Relaxed surfaces of MoAlGe (F222)

Miller indices refer to the conventional cell with roughly a = 8.3 Å, b = 4.8 Å, c = 8.9 Å. A slab's termination, or an adsorbate's site, needn't be the most stable one. Unless it was free, the lattice is the bulk crystal's, which may come from another functional.

A (111) slab (8 Al, 8 Ge and 8 Mo atoms), relaxed in r2SCAN with the first 10 atoms held:
24
Lattice="4.8556 0 0 1.2083 4.8878 0 0 0 29.4541" pbc="T T F"
Ge 1.198 3.883 12.023
Mo 1.231 1.281 12.354
Mo 3.659 3.274 13.302
Al 3.679 0.676 13.627
Ge 1.263 2.666 14.581
Al 1.222 0.083 14.873
Ge 3.638 2.079 15.815
Mo 4.878 4.366 16.146
Mo 1.242 1.471 17.094
Al 2.471 3.761 17.418
Al 1.103 2.966 7.46
Ge 2.59 0.774 8.175
Mo 3.588 3.121 8.618
Mo 0.038 0.121 9.459
Al 1.218 2.404 9.933
Ge 3.671 4.473 10.792
Al 3.649 1.866 11.066
Ge 3.702 0.865 18.372
Al 4.866 3.17 18.676
Ge 1.237 0.3 19.55
Mo 2.442 2.559 19.926
Mo 4.894 4.554 20.853
Al 4.839 1.992 21.22
Ge 2.488 4.467 21.95

A (111) slab (16 Al, 16 Ge and 16 Mo atoms), relaxed in r2SCAN with the first 20 atoms held:
48
Lattice="5.035 0 0 -2.3305 9.4275 0 0 0 29.7464" pbc="T T F"
Ge 2.892 4.482 12.023
Ge 1.726 9.196 12.023
Mo 0.374 3.826 12.354
Mo -0.791 8.54 12.354
Mo 2.892 1.948 13.302
Mo 1.726 6.662 13.302
Al 0.374 1.304 13.627
Al -0.791 6.018 13.627
Ge 1.726 4.127 14.581
Ge 0.561 8.841 14.581
Al -0.791 3.548 14.873
Al -1.956 8.262 14.873
Ge 1.726 1.682 15.815
Ge 0.561 6.395 15.815
Mo 4.244 1.026 16.146
Mo 3.079 5.74 16.146
Mo 0.561 3.861 17.094
Mo -0.604 8.575 17.094
Al 3.079 3.217 17.418
Al 1.913 7.931 17.418
Al 2.048 4.435 7.436
Ge 0.331 2.343 8.201
Ge -0.931 7.044 8.173
Mo 2.849 2.161 8.667
Mo 1.58 6.658 8.668
Mo -1.061 4.615 9.515
Mo -2.177 9.423 9.514
Al 0.343 8.872 9.644
Al 1.453 4.131 9.938
Ge 2.908 6.938 10.798
Ge 4.121 2.183 10.856
Al 1.588 1.607 11.051
Al 0.368 6.388 11.051
Ge 0.567 1.281 18.353
Ge -0.645 6.073 18.381
Al 3.087 0.756 18.689
Al 1.881 5.467 18.683
Ge -0.605 3.591 19.565
Ge -1.814 8.285 19.797
Mo 1.863 2.946 19.892
Mo 0.718 7.673 19.885
Mo 4.51 1.149 20.834
Mo 3.23 5.683 20.905
Al 0.728 5.165 21.218
Al 2.017 0.574 21.254
Ge 3.647 3.311 21.965
Ge 1.826 8.304 22.338
Al -0.528 7.374 22.358

A (001) slab (8 Al, 8 Ge and 8 Mo atoms), relaxed in r2SCAN with the first 12 atoms held:
24
Lattice="4.8556 0 0 2.4391 4.1986 0 0 0 30.0292" pbc="T T F"
Al 1.199 0.69 11.704
Mo 3.647 2.099 11.704
Al 6.096 3.508 11.704
Mo 2.428 0 13.911
Ge 4.888 1.416 13.911
Ge 2.407 2.783 13.911
Mo 0 0 16.118
Al 2.448 1.409 16.118
Al 4.846 2.789 16.118
Ge 3.615 0.683 18.325
Mo 1.22 2.099 18.325
Ge 3.68 3.515 18.325
Al 2.462 1.391 7.169
Al 4.833 2.808 7.169
Mo 0 0 7.445
Ge 3.584 0.707 9.493
Mo 1.22 2.099 9.476
Ge 3.711 3.492 9.493
Mo 3.647 2.099 20.482
Al 1.193 0.697 20.581
Al 6.101 3.501 20.581
Mo 2.428 0 22.712
Ge 4.804 1.451 22.8
Ge 2.491 2.748 22.8

A (311) slab (10 Al, 10 Ge and 10 Mo atoms), relaxed in r2SCAN with the first 12 atoms held:
30
Lattice="5.035 0 0 1.5393 7.635 0 0 0 24.5727" pbc="T T F"
Al 1.539 4.553 10.228
Mo 5.409 7.087 10.244
Al 2.705 1.986 10.26
Ge 0.187 0.819 12.027
Ge 4.057 3.401 11.972
Mo 2.892 5.927 11.999
Al 2.705 0.461 12.568
Mo 1.539 2.996 12.585
Al 5.409 5.53 12.601
Mo 4.057 1.836 14.34
Ge 1.726 6.944 14.313
Ge 2.892 4.363 14.368
Ge 5.236 3.911 7.348
Ge 1.51 1.328 7.37
Mo 4.108 6.43 7.641
Al 3.967 1.03 7.806
Al 1.582 6.095 7.764
Mo 2.733 3.603 7.99
Mo 5.231 2.37 9.659
Ge 2.857 7.493 9.658
Ge 4.07 4.888 9.76
Al 5.391 4.034 14.822
Al 1.562 1.479 14.901
Mo 4.227 6.552 14.883
Mo 1.677 5.393 16.518
Ge 4.022 0.162 16.767
Mo 5.222 2.432 16.921
Ge 2.67 2.933 16.933
Al 4.202 5.01 17.231
Al 2.991 7.596 17.162

A (011) slab (10 Al, 10 Ge and 10 Mo atoms), relaxed in r2SCAN:
30
Lattice="5.035 0 0 0 8.4168 0 0 0 23.0739" pbc="T T F"
Ge 2.411 3.835 7.141
Ge 2.534 0.62 7.205
Al 4.786 2.56 7.249
Al 4.857 5.632 7.216
Mo 2.376 6.426 7.402
Mo 0.011 8.337 7.428
Mo 1.326 2.168 9.329
Al 3.833 1.32 9.426
Mo 3.875 4.149 9.394
Ge 1.33 4.962 9.363
Al 3.855 7.004 9.43
Ge 1.348 7.703 9.478
Mo 2.705 0 11.537
Ge 0.187 0.781 11.537
Al 2.705 2.786 11.537
Ge 0.187 3.505 11.537
Al 2.705 5.545 11.537
Mo 0.187 6.292 11.537
Al 1.576 1.32 13.648
Al 1.554 7.004 13.644
Ge 4.061 7.703 13.596
Mo 4.083 2.168 13.745
Mo 1.534 4.149 13.68
Ge 4.079 4.962 13.711
Mo 0.364 8.337 15.646
Mo 3.033 6.426 15.672
Al 0.623 2.56 15.825
Ge 2.875 0.62 15.869
Ge 2.998 3.835 15.933
Al 0.552 5.632 15.857

A (100) slab (8 Al, 8 Ge and 8 Mo atoms), relaxed in r2SCAN with the first 10 atoms held:
24
Lattice="4.8443 0 0 2.4222 4.4141 0 0 0 30.679" pbc="T T F"
Al 2.422 0 12.147
Mo 1.211 2.207 12.868
Al 0 0 13.589
Ge 3.633 2.207 14.238
Mo 2.422 0 14.972
Ge 1.211 2.207 15.707
Al 0 0 16.356
Mo 3.633 2.207 17.076
Al 2.422 0 17.797
Ge 1.211 2.207 18.446
Ge 1.212 2.209 7.472
Al 0.001 0.001 7.95
Mo 3.633 2.208 8.733
Al 2.423 0.001 9.252
Ge 1.211 2.208 10.065
Mo 0.001 0.001 10.775
Ge 3.633 2.208 11.485
Mo 2.437 4.41 19.171
Ge 3.613 2.15 19.992
Al 4.816 4.322 20.497
Mo 1.317 2.127 21.429
Al 4.615 0.151 21.975
Ge 3.622 2.552 23.048
Mo 2.208 0.46 23.056

A (101) slab (10 Al, 10 Ge and 10 Mo atoms), relaxed in r2SCAN:
30
Lattice="4.8443 0 0 0 6.0987 0 0 0 28.766" pbc="T T F"
Al 4.787 2.169 7.409
Ge 1.195 4.909 7.363
Mo 3.625 6.007 8.309
Mo 2.395 2.907 8.45
Ge 1.193 0.751 9.154
Al 4.795 3.922 9.342
Ge 3.683 1.779 10.343
Al 2.415 4.895 10.318
Mo 1.239 2.756 11.318
Mo 0.017 5.821 11.352
Al 2.439 0.665 12.344
Ge 3.645 3.711 12.318
Al 0.019 1.667 13.38
Ge 1.229 4.71 13.391
Mo 2.447 2.613 14.383
Mo 3.655 5.663 14.383
Ge 1.229 0.517 15.375
Al 0.019 3.56 15.386
Ge 3.645 1.516 16.448
Al 2.439 4.561 16.422
Mo 1.239 2.47 17.448
Mo 0.017 5.504 17.414
Al 2.415 0.332 18.448
Ge 3.683 3.447 18.423
Al 4.795 1.304 19.424
Ge 1.193 4.475 19.612
Mo 2.395 2.319 20.316
Mo 3.625 5.318 20.457
Ge 1.195 0.317 21.403
Al 4.787 3.057 21.357
